Relaxed crystal structures

Ca2Ga2Se2S3 (P-3m1), relaxed in vdW-DF-cx:
{"group": "P-3m1", "cell": {"a": 3.932, "c": 16.085}, "sites": [["Ca", "2d", "1/3", "2/3", 0.1029], ["Ga", "2d", "1/3", "2/3", 0.6661], ["Se", "2d", "1/3", "2/3", 0.4013], ["S", "1a", 0, 0, 0], ["S", "2d", "1/3", "2/3", 0.8023]]}

Ca18Ga17SbSe18S27 (P3m1), relaxed in vdW-DF-cx:
{"group": "P3m1", "cell": {"a": 11.877, "c": 16.021}, "sites": [["Ca", "1a", 0, 0, 0.0005], ["Ca", "1b", "1/3", "2/3", 0.001], ["Ca", "1c", "2/3", "1/3", 0], ["Ca", "3d", 0.1112, 0.8888, 0.2065], ["Ca", "3d", 0.4442, 0.5558, 0.2061], ["Ca", "3d", 0.778, 0.222, 0.2055], ["Ca", "6e", 0.3332, 0.0001, 0.0003], ["Ga", "1a", 0, 0, 0.4382], ["Ga", "1b", "1/3", "2/3", 0.4378], ["Ga", "3d", 0.1111, 0.8889, 0.7691], ["Ga", "3d", 0.4442, 0.5558, 0.7698], ["Ga", "3d", 0.7782, 0.2218, 0.7685], ["Ga", "6e", 0.0035, 0.3316, 0.437], ["Sb", "1c", "2/3", "1/3", 0.4541], ["Se", "1a", 0, 0, 0.7019], ["Se", "1b", "1/3", "2/3", 0.7024], ["Se", "1c", "2/3", "1/3", 0.7012], ["Se", "3d", 0.1115, 0.8885, 0.5047], ["Se", "3d", 0.4448, 0.5552, 0.5036], ["Se", "3d", 0.7964, 0.2036, 0.5136], ["Se", "6e", 0.0008, 0.3341, 0.7022], ["S", "1a", 0, 0, 0.3012], ["S", "1b", "1/3", "2/3", 0.3006], ["S", "1c", "2/3", "1/3", 0.3031], ["S", "3d", 0.111, 0.889, 0.906], ["S", "3d", 0.222, 0.778, 0.1033], ["S", "3d", 0.4443, 0.5557, 0.9067], ["S", "3d", 0.5557, 0.4443, 0.1033], ["S", "3d", 0.7777, 0.2223, 0.9055], ["S", "3d", 0.8889, 0.1111, 0.1033], ["S", "6e", 0.3344, 0.0009, 0.3002]]}

Ca18Ga17BSe18S27 (P3m1), relaxed in vdW-DF-cx:
{"group": "P3m1", "cell": {"a": 11.753, "c": 16.058}, "sites": [["Ca", "1a", 0, 0, 0], ["Ca", "1b", "1/3", "2/3", 0.0016], ["Ca", "1c", "2/3", "1/3", 0.0001], ["Ca", "3d", 0.111, 0.889, 0.7947], ["Ca", "3d", 0.4442, 0.5558, 0.795], ["Ca", "3d", 0.7769, 0.2231, 0.7917], ["Ca", "6e", 0.3337, 0.0004, 0.0003], ["Ga", "1a", 0, 0, 0.5632], ["Ga", "1b", "1/3", "2/3", 0.5632], ["Ga", "3d", 0.111, 0.889, 0.2321], ["Ga", "3d", 0.4448, 0.5552, 0.2326], ["Ga", "3d", 0.7775, 0.2225, 0.2319], ["Ga", "6e", 0.3388, 0.004, 0.5634], ["B", "1c", "2/3", "1/3", 0.5716], ["Se", "1a", 0, 0, 0.3], ["Se", "1b", "1/3", "2/3", 0.2998], ["Se", "1c", "2/3", "1/3", 0.2998], ["Se", "3d", 0.1114, 0.8886, 0.4965], ["Se", "3d", 0.4444, 0.5556, 0.495], ["Se", "3d", 0.7635, 0.2365, 0.5058], ["Se", "6e", 0.3333, 0.0006, 0.3002], ["S", "1a", 0, 0, 0.6997], ["S", "1b", "1/3", "2/3", 0.6995], ["S", "1c", "2/3", "1/3", 0.6851], ["S", "3d", 0.1111, 0.8889, 0.0956], ["S", "3d", 0.2223, 0.7777, 0.898], ["S", "3d", 0.4448, 0.5552, 0.0962], ["S", "3d", 0.5563, 0.4437, 0.8961], ["S", "3d", 0.7777, 0.2223, 0.0955], ["S", "3d", 0.8882, 0.1118, 0.8969], ["S", "6e", 0.0011, 0.3341, 0.6998]]}

Ca17PbGa18Se18S27 (P3m1), relaxed in vdW-DF-cx:
{"group": "P3m1", "cell": {"a": 11.81, "c": 16.107}, "sites": [["Ca", "1a", 0, 0, 0], ["Ca", "1b", "1/3", "2/3", 0.0008], ["Ca", "3d", 0.1112, 0.8888, 0.2065], ["Ca", "3d", 0.4435, 0.5565, 0.2084], ["Ca", "3d", 0.7776, 0.2224, 0.2063], ["Ca", "6e", 0.0009, 0.3342, 0.0019], ["Pb", "1c", "2/3", "1/3", 0.9931], ["Ga", "1a", 0, 0, 0.4371], ["Ga", "1b", "1/3", "2/3", 0.4397], ["Ga", "1c", "2/3", "1/3", 0.4373], ["Ga", "3d", 0.1113, 0.8887, 0.7701], ["Ga", "3d", 0.4446, 0.5554, 0.7698], ["Ga", "3d", 0.779, 0.221, 0.7656], ["Ga", "6e", 0.0001, 0.3331, 0.4376], ["Se", "1a", 0, 0, 0.7032], ["Se", "1b", "1/3", "2/3", 0.703], ["Se", "1c", "2/3", "1/3", 0.7017], ["Se", "3d", 0.1109, 0.8891, 0.5048], ["Se", "3d", 0.4448, 0.5552, 0.5053], ["Se", "3d", 0.7777, 0.2223, 0.5047], ["Se", "6e", 0.0022, 0.3345, 0.7008], ["S", "1a", 0, 0, 0.301], ["S", "1b", "1/3", "2/3", 0.3036], ["S", "1c", "2/3", "1/3", 0.3012], ["S", "3d", 0.1118, 0.8882, 0.9062], ["S", "3d", 0.2226, 0.7774, 0.1042], ["S", "3d", 0.4449, 0.5551, 0.9059], ["S", "3d", 0.5527, 0.4473, 0.1064], ["S", "3d", 0.7841, 0.2159, 0.9016], ["S", "3d", 0.8889, 0.1111, 0.1034], ["S", "6e", 0.3331, 0.0003, 0.3016]]}

BaCa17Ga18Se18S27 (P3m1), relaxed in vdW-DF-cx:
{"group": "P3m1", "cell": {"a": 11.845, "c": 16.101}, "sites": [["Ba", "1a", 0, 0, 0], ["Ca", "1b", "1/3", "2/3", 0.0169], ["Ca", "1c", "2/3", "1/3", 0.018], ["Ca", "3d", 0.111, 0.889, 0.224], ["Ca", "3d", 0.4444, 0.5556, 0.2247], ["Ca", "3d", 0.7772, 0.2228, 0.2266], ["Ca", "6e", 0.3371, 0.0011, 0.0206], ["Ga", "1a", 0, 0, 0.4549], ["Ga", "1b", "1/3", "2/3", 0.4549], ["Ga", "1c", "2/3", "1/3", 0.4571], ["Ga", "3d", 0.1148, 0.8852, 0.7822], ["Ga", "3d", 0.4449, 0.5551, 0.7879], ["Ga", "3d", 0.778, 0.222, 0.7875], ["Ga", "6e", 0.0003, 0.3336, 0.4554], ["Se", "1a", 0, 0, 0.7242], ["Se", "1b", "1/3", "2/3", 0.7217], ["Se", "1c", "2/3", "1/3", 0.7214], ["Se", "3d", 0.111, 0.889, 0.5223], ["Se", "3d", 0.4442, 0.5558, 0.5223], ["Se", "3d", 0.7781, 0.2219, 0.5227], ["Se", "6e", 0.3371, 0.002, 0.7173], ["S", "1a", 0, 0, 0.3187], ["S", "1b", "1/3", "2/3", 0.3187], ["S", "1c", "2/3", "1/3", 0.3211], ["S", "3d", 0.1282, 0.8718, 0.9166], ["S", "3d", 0.2225, 0.7775, 0.1215], ["S", "3d", 0.4455, 0.5545, 0.924], ["S", "3d", 0.5563, 0.4437, 0.1228], ["S", "3d", 0.7789, 0.2211, 0.9239], ["S", "3d", 0.8858, 0.1142, 0.1239], ["S", "6e", 0.001, 0.3336, 0.3193]]}

Ca18Ga18TeSe17S27 (P3m1), relaxed in vdW-DF-cx:
{"group": "P3m1", "cell": {"a": 11.826, "c": 16.113}, "sites": [["Ca", "1a", 0, 0, 0], ["Ca", "1b", "1/3", "2/3", 0.0003], ["Ca", "1c", "2/3", "1/3", 0.0008], ["Ca", "3d", 0.2223, 0.7777, 0.2057], ["Ca", "3d", 0.5556, 0.4444, 0.2058], ["Ca", "3d", 0.8889, 0.1111, 0.2057], ["Ca", "6e", 0.3335, 0.0001, 0.0008], ["Ga", "1a", 0, 0, 0.436], ["Ga", "1b", "1/3", "2/3", 0.4366], ["Ga", "1c", "2/3", "1/3", 0.4364], ["Ga", "3d", 0.2223, 0.7777, 0.77], ["Ga", "3d", 0.5556, 0.4444, 0.7703], ["Ga", "3d", 0.8852, 0.1148, 0.7704], ["Ga", "6e", 0.0001, 0.3339, 0.4361], ["Te", "1a", 0, 0, 0.6917], ["Se", "1b", "1/3", "2/3", 0.7028], ["Se", "1c", "2/3", "1/3", 0.7033], ["Se", "3d", 0.2222, 0.7778, 0.5036], ["Se", "3d", 0.5555, 0.4445, 0.5036], ["Se", "3d", 0.8885, 0.1115, 0.5027], ["Se", "6e", 0.3358, 0.0003, 0.7028], ["S", "1a", 0, 0, 0.3001], ["S", "1b", "1/3", "2/3", 0.3005], ["S", "1c", "2/3", "1/3", 0.3004], ["S", "3d", 0.111, 0.889, 0.1031], ["S", "3d", 0.2221, 0.7779, 0.906], ["S", "3d", 0.4444, 0.5556, 0.1032], ["S", "3d", 0.5557, 0.4443, 0.9064], ["S", "3d", 0.7777, 0.2223, 0.1034], ["S", "3d", 0.8884, 0.1116, 0.9064], ["S", "6e", 0.0002, 0.3335, 0.3001]]}

Ca17MgGa18Se18S27 (P3m1), relaxed in vdW-DF-cx:
{"group": "P3m1", "cell": {"a": 11.779, "c": 16.046}, "sites": [["Ca", "1a", 0, 0, 0], ["Ca", "1b", "1/3", "2/3", 0.0007], ["Ca", "3d", 0.1111, 0.8889, 0.7947], ["Ca", "3d", 0.4453, 0.5547, 0.7964], ["Ca", "3d", 0.7773, 0.2227, 0.7959], ["Ca", "6e", 0.3344, 0.0015, 0.0011], ["Mg", "1c", "2/3", "1/3", 0.9998], ["Ga", "1a", 0, 0, 0.5631], ["Ga", "1b", "1/3", "2/3", 0.5652], ["Ga", "1c", "2/3", "1/3", 0.5636], ["Ga", "3d", 0.111, 0.889, 0.2319], ["Ga", "3d", 0.4443, 0.5557, 0.2318], ["Ga", "3d", 0.7763, 0.2237, 0.2278], ["Ga", "6e", 0.3337, 0.0002, 0.5639], ["Se", "1a", 0, 0, 0.2999], ["Se", "1b", "1/3", "2/3", 0.2999], ["Se", "1c", "2/3", "1/3", 0.2986], ["Se", "3d", 0.1114, 0.8886, 0.4961], ["Se", "3d", 0.4442, 0.5558, 0.4965], ["Se", "3d", 0.7778, 0.2222, 0.4959], ["Se", "6e", 0.3345, 0.0022, 0.2977], ["S", "1a", 0, 0, 0.6995], ["S", "1b", "1/3", "2/3", 0.7018], ["S", "1c", "2/3", "1/3", 0.7], ["S", "3d", 0.1108, 0.8892, 0.0954], ["S", "3d", 0.222, 0.778, 0.8982], ["S", "3d", 0.4443, 0.5557, 0.0955], ["S", "3d", 0.559, 0.441, 0.9013], ["S", "3d", 0.7716, 0.2284, 0.0909], ["S", "3d", 0.8889, 0.1111, 0.8976], ["S", "6e", 0.334, 0.0005, 0.7004]]}

Ca18Ga17AlSe18S27 (P3m1), relaxed in vdW-DF-cx:
{"group": "P3m1", "cell": {"a": 11.797, "c": 16.086}, "sites": [["Ca", "1a", 0, 0, 0.0002], ["Ca", "1b", "1/3", "2/3", 0], ["Ca", "1c", "2/3", "1/3", 0], ["Ca", "3d", 0.1111, 0.8889, 0.2057], ["Ca", "3d", 0.4444, 0.5556, 0.2057], ["Ca", "3d", 0.7774, 0.2226, 0.206], ["Ca", "6e", 0.3334, 0, 0.0001], ["Ga", "1a", 0, 0, 0.4368], ["Ga", "1b", "1/3", "2/3", 0.4368], ["Ga", "3d", 0.1111, 0.8889, 0.7691], ["Ga", "3d", 0.4445, 0.5555, 0.7691], ["Ga", "3d", 0.7778, 0.2222, 0.769], ["Ga", "6e", 0.0002, 0.3336, 0.4367], ["Al", "1c", "2/3", "1/3", 0.437], ["Se", "1a", 0, 0, 0.7016], ["Se", "1b", "1/3", "2/3", 0.7016], ["Se", "1c", "2/3", "1/3", 0.7017], ["Se", "3d", 0.1112, 0.8888, 0.5042], ["Se", "3d", 0.4444, 0.5556, 0.5043], ["Se", "3d", 0.7772, 0.2228, 0.5036], ["Se", "6e", 0, 0.3333, 0.7016], ["S", "1a", 0, 0, 0.3006], ["S", "1b", "1/3", "2/3", 0.3006], ["S", "1c", "2/3", "1/3", 0.3022], ["S", "3d", 0.1111, 0.8889, 0.9053], ["S", "3d", 0.2222, 0.7778, 0.1029], ["S", "3d", 0.4445, 0.5555, 0.9052], ["S", "3d", 0.5556, 0.4444, 0.1029], ["S", "3d", 0.7778, 0.2222, 0.9052], ["S", "3d", 0.8888, 0.1112, 0.103], ["S", "6e", 0.0001, 0.3334, 0.3005]]}

Ca18ScGa17Se18S27 (P3m1), relaxed in vdW-DF-cx:
{"group": "P3m1", "cell": {"a": 11.837, "c": 16.059}, "sites": [["Ca", "1a", 0, 0, 0], ["Ca", "1b", "1/3", "2/3", 0.0007], ["Ca", "1c", "2/3", "1/3", 0.0005], ["Ca", "3d", 0.1105, 0.8895, 0.206], ["Ca", "3d", 0.4445, 0.5555, 0.206], ["Ca", "3d", 0.7776, 0.2224, 0.2059], ["Ca", "6e", 0.0001, 0.3334, 0.0002], ["Sc", "1a", 0, 0, 0.4482], ["Ga", "1b", "1/3", "2/3", 0.4373], ["Ga", "1c", "2/3", "1/3", 0.4372], ["Ga", "3d", 0.1115, 0.8885, 0.7688], ["Ga", "3d", 0.4444, 0.5556, 0.7693], ["Ga", "3d", 0.7777, 0.2223, 0.7696], ["Ga", "6e", 0.0009, 0.3364, 0.4368], ["Se", "1a", 0, 0, 0.7015], ["Se", "1b", "1/3", "2/3", 0.702], ["Se", "1c", "2/3", "1/3", 0.7022], ["Se", "3d", 0.1199, 0.8801, 0.5082], ["Se", "3d", 0.4446, 0.5554, 0.5045], ["Se", "3d", 0.7779, 0.2221, 0.5038], ["Se", "6e", 0.3339, 0.0005, 0.7021], ["S", "1a", 0, 0, 0.3043], ["S", "1b", "1/3", "2/3", 0.3008], ["S", "1c", "2/3", "1/3", 0.3006], ["S", "3d", 0.111, 0.889, 0.9053], ["S", "3d", 0.222, 0.778, 0.1033], ["S", "3d", 0.4443, 0.5557, 0.9058], ["S", "3d", 0.5555, 0.4445, 0.1031], ["S", "3d", 0.7777, 0.2223, 0.906], ["S", "3d", 0.8889, 0.1111, 0.1031], ["S", "6e", 0, 0.3331, 0.3003]]}
